Relaxed structures: Fm-3m Ag(111) on Fm-3m Li3Sb(111)

14 cells of Ag(111) on 6 of Li3Sb(111), with [2-31] along [11-2]; the film is strained by +4.6% and +4.6% in the plane and −3.5% along its normal. The learned potential PET-MAD placed the film on the substrate, for up to three pairs of terminations. DFT then relaxed up to 6 Å on each side of the interface, with the rest of the substrate held and the rest of the film rigid, and the same atoms of each slab alone.

The interface (Ag70Li108Sb36), relaxed in r2SCAN+rVV10:
214
Lattice="-6.9215 -3.9962 0 6.9215 -11.9885 0 0 0 46.08" pbc="T T F"
Li 4.6 -8.006 6.856
Li 2.293 -4.01 6.856
Li -0.014 -0.013 6.856
Li 0.144 -10.578 7.28
Li -2.163 -6.582 7.28
Li -4.47 -2.586 7.28
Li 4.44 -10.763 7.388
Li 2.133 -6.767 7.388
Li -0.175 -2.771 7.388
Sb -0.074 -13.366 8.008
Sb -2.381 -9.37 8.008
Sb -4.688 -5.374 8.008
Sb 2.358 -9.3 8.267
Sb 0.051 -5.304 8.267
Sb -2.256 -1.308 8.267
Li 2.268 -12.019 8.892
Li -0.039 -8.023 8.892
Li -2.347 -4.027 8.892
Li -2.297 -11.984 9.294
Li -4.604 -7.988 9.294
Li -6.911 -3.992 9.294
Li 4.52 -10.715 10.095
Li 0.108 -10.611 10.146
Li 2.213 -6.719 10.095
Li -2.199 -6.615 10.146
Li -0.094 -2.723 10.095
Li -4.506 -2.619 10.146
Li -0.012 -13.334 10.956
Li -2.319 -9.338 10.956
Li -4.626 -5.342 10.956
Li 2.33 -9.314 11.056
Li 0.023 -5.318 11.056
Li -2.284 -1.322 11.056
Sb 2.307 -11.989 11.963
Sb 0 -7.992 11.963
Sb 4.614 -7.992 11.963
Sb -2.307 -3.996 11.963
Sb 2.307 -3.996 11.963
Sb 0 0 11.963
Li 0 -10.656 12.905
Li 4.614 -10.656 12.905
Li -2.307 -6.66 12.905
Li 2.307 -6.66 12.905
Li -4.614 -2.664 12.905
Li 0 -2.664 12.905
Li 0 -13.32 13.847
Li -2.307 -9.324 13.847
Li 2.307 -9.324 13.847
Li -4.614 -5.328 13.847
Li 0 -5.328 13.847
Li -2.307 -1.332 13.847
Li 2.307 -11.989 14.789
Li 0 -7.992 14.789
Li 4.614 -7.992 14.789
Li -2.307 -3.996 14.789
Li 2.307 -3.996 14.789
Li 0 0 14.789
Sb 0 -10.656 15.73
Sb 4.614 -10.656 15.73
Sb -2.307 -6.66 15.73
Sb 2.307 -6.66 15.73
Sb -4.614 -2.664 15.73
Sb 0 -2.664 15.73
Li 0 -13.32 16.672
Li -2.307 -9.324 16.672
Li 2.307 -9.324 16.672
Li -4.614 -5.328 16.672
Li 0 -5.328 16.672
Li -2.307 -1.332 16.672
Li 2.307 -11.989 17.614
Li 0 -7.992 17.614
Li 4.614 -7.992 17.614
Li -2.307 -3.996 17.614
Li 2.307 -3.996 17.614
Li 0 0 17.614
Li 0 -10.656 18.556
Li 4.614 -10.656 18.556
Li -2.307 -6.66 18.556
Li 2.307 -6.66 18.556
Li -4.614 -2.664 18.556
Li 0 -2.664 18.556
Sb 0 -13.32 19.498
Sb -2.307 -9.324 19.498
Sb 2.307 -9.324 19.498
Sb -4.614 -5.328 19.498
Sb 0 -5.328 19.498
Sb -2.307 -1.332 19.498
Li 2.307 -11.989 20.44
Li 0 -7.992 20.44
Li 4.614 -7.992 20.44
Li -2.307 -3.996 20.44
Li 2.307 -3.996 20.44
Li 0 0 20.44
Li 0 -10.656 21.382
Li 4.614 -10.656 21.382
Li -2.307 -6.66 21.382
Li 2.307 -6.66 21.382
Li -4.614 -2.664 21.382
Li 0 -2.664 21.382
Li 0 -13.32 22.324
Li -2.307 -9.324 22.324
Li 2.307 -9.324 22.324
Li -4.614 -5.328 22.324
Li 0 -5.328 22.324
Li -2.307 -1.332 22.324
Sb 2.31 -11.999 23.208
Sb -0.011 -7.99 23.171
Sb -2.321 -4.003 23.195
Sb 0.01 -15.976 23.32
Sb -2.297 -11.99 23.304
Sb -4.604 -7.987 23.301
Li 2.276 -6.685 24.126
Li -0.037 -2.691 24.108
Li 4.589 -10.669 24.18
Li 0.035 -10.623 24.153
Li -2.274 -6.649 24.208
Li -4.586 -2.655 24.233
Li -0.132 -13.3 25.117
Li -2.397 -9.421 25.124
Li -4.738 -5.449 25.108
Li 0.133 -5.232 25.233
Li -2.136 -1.27 25.224
Li 2.395 -9.275 25.271
Li -0.004 -7.963 25.832
Li 2.339 -12.021 25.893
Li -2.337 -4.01 25.873
Li 0.069 -15.926 26.357
Li -2.272 -11.971 26.354
Li -4.556 -7.976 26.357
Sb 2.259 -6.671 26.932
Sb -0.024 -2.701 26.907
Sb 0.094 -10.602 26.967
Sb 4.634 -10.648 27.072
Sb -2.255 -6.628 27.12
Sb -4.498 -2.614 27.178
Li -2.438 -9.479 27.936
Li -4.792 -5.326 27.928
Li -2.101 -1.327 27.949
Li 0.036 -13.293 27.951
Li 2.44 -9.102 27.99
Li 0.203 -5.263 27.971
Li -0.18 -8.09 28.239
Li 2.453 -11.798 28.314
Li -2.187 -4.086 28.304
Ag -0.195 -10.495 29.924
Ag -0.208 -2.604 29.923
Ag 3.774 -7.059 30.123
Ag -6.236 -3.728 30.081
Ag -1.378 -13.407 30.176
Ag -2.156 -8.194 30.22
Ag 1.847 -4.769 30.169
Ag -3.415 -2.906 30.157
Ag 4.635 -12.163 30.255
Ag 0.973 -7.566 30.329
Ag -4.079 -5.935 30.302
Ag -1.132 -5.497 30.266
Ag 1.511 -12.857 30.358
Ag 2.681 -9.966 30.38
Ag -1.609 -3.629 32.331
Ag -1.505 -11.629 32.377
Ag -3.493 -9.35 32.441
Ag -0.504 -8.825 32.398
Ag -4.559 -4.208 32.438
Ag 1.372 -3.091 32.411
Ag -0.552 -0.89 32.37
Ag 0.319 -14.054 32.467
Ag 3.365 -13.338 32.485
Ag 1.344 -11.089 32.492
Ag 4.376 -10.521 32.528
Ag 2.501 -8.191 32.515
Ag -2.515 -6.527 32.52
Ag 0.458 -5.895 32.496
Ag 2.068 -14.515 34.705
Ag 0.09 -12.231 34.705
Ag 3.056 -11.66 34.705
Ag 6.023 -11.089 34.705
Ag -1.888 -9.948 34.705
Ag 1.079 -9.377 34.705
Ag 4.045 -8.806 34.705
Ag -3.865 -7.664 34.705
Ag -0.899 -7.093 34.705
Ag 2.067 -6.522 34.705
Ag -5.843 -5.381 34.705
Ag -2.876 -4.81 34.705
Ag 0.09 -4.239 34.705
Ag -1.888 -1.956 34.705
Ag -1.227 -13.376 36.97
Ag 1.739 -12.805 36.97
Ag 4.705 -12.235 36.97
Ag -0.239 -10.522 36.97
Ag 2.728 -9.951 36.97
Ag -2.216 -8.238 36.97
Ag 0.75 -7.667 36.97
Ag 3.716 -7.097 36.97
Ag -4.194 -5.955 36.97
Ag -1.228 -5.384 36.97
Ag 1.739 -4.813 36.97
Ag -6.171 -3.671 36.97
Ag -3.205 -3.1 36.97
Ag -0.239 -2.53 36.97
Ag 0.42 -13.945 39.231
Ag 3.386 -13.374 39.231
Ag -1.558 -11.662 39.231
Ag 1.409 -11.091 39.231
Ag 4.375 -10.52 39.231
Ag -3.535 -9.378 39.231
Ag -0.569 -8.807 39.231
Ag 2.398 -8.237 39.231
Ag -2.546 -6.524 39.231
Ag 0.42 -5.953 39.231
Ag -4.524 -4.24 39.231
Ag -1.558 -3.67 39.231
Ag 1.409 -3.099 39.231
Ag -0.569 -0.815 39.231

The strained slab of Fm-3m Ag(111) alone (Ag70), relaxed in r2SCAN+rVV10:
70
Lattice="-6.9215 -3.9962 0 6.9215 -11.9885 0 0 0 22.4" pbc="T T F"
Ag -1.223 -13.375 6.678
Ag 1.744 -12.804 6.677
Ag 4.712 -12.232 6.678
Ag -0.232 -10.519 6.677
Ag 2.735 -9.95 6.678
Ag -2.21 -8.238 6.678
Ag 0.754 -7.667 6.678
Ag 3.724 -7.095 6.678
Ag -4.189 -5.954 6.679
Ag -1.222 -5.383 6.679
Ag 1.745 -4.812 6.678
Ag -6.165 -3.67 6.678
Ag -3.2 -3.099 6.678
Ag -0.233 -2.53 6.678
Ag 0.43 -13.945 8.934
Ag 3.395 -13.375 8.934
Ag -1.547 -11.663 8.935
Ag 1.418 -11.091 8.934
Ag 4.385 -10.521 8.935
Ag -3.526 -9.379 8.934
Ag -0.559 -8.809 8.934
Ag 2.408 -8.236 8.934
Ag -2.537 -6.524 8.935
Ag 0.431 -5.954 8.934
Ag -4.513 -4.241 8.936
Ag -1.548 -3.671 8.934
Ag 1.418 -3.099 8.934
Ag -0.558 -0.815 8.933
Ag 2.08 -14.518 11.197
Ag 0.102 -12.234 11.197
Ag 3.068 -11.663 11.197
Ag 6.035 -11.092 11.197
Ag -1.876 -9.951 11.197
Ag 1.091 -9.38 11.197
Ag 4.057 -8.809 11.197
Ag -3.853 -7.667 11.197
Ag -0.887 -7.096 11.197
Ag 2.08 -6.525 11.197
Ag -5.831 -5.384 11.197
Ag -2.864 -4.813 11.197
Ag 0.102 -4.242 11.197
Ag -1.875 -1.958 11.197
Ag -1.215 -13.379 13.462
Ag 1.751 -12.808 13.462
Ag 4.717 -12.237 13.462
Ag -0.227 -10.525 13.462
Ag 2.74 -9.954 13.462
Ag -2.204 -8.241 13.462
Ag 0.762 -7.67 13.462
Ag 3.728 -7.099 13.462
Ag -4.182 -5.958 13.462
Ag -1.215 -5.387 13.462
Ag 1.751 -4.816 13.462
Ag -6.159 -3.674 13.462
Ag -3.193 -3.103 13.462
Ag -0.227 -2.532 13.462
Ag 0.432 -13.948 15.723
Ag 3.398 -13.377 15.723
Ag -1.545 -11.665 15.723
Ag 1.421 -11.094 15.723
Ag 4.387 -10.523 15.723
Ag -3.523 -9.381 15.723
Ag -0.557 -8.81 15.723
Ag 2.41 -8.239 15.723
Ag -2.534 -6.527 15.723
Ag 0.432 -5.956 15.723
Ag -4.512 -4.243 15.723
Ag -1.545 -3.672 15.723
Ag 1.421 -3.102 15.723
Ag -0.557 -0.818 15.723
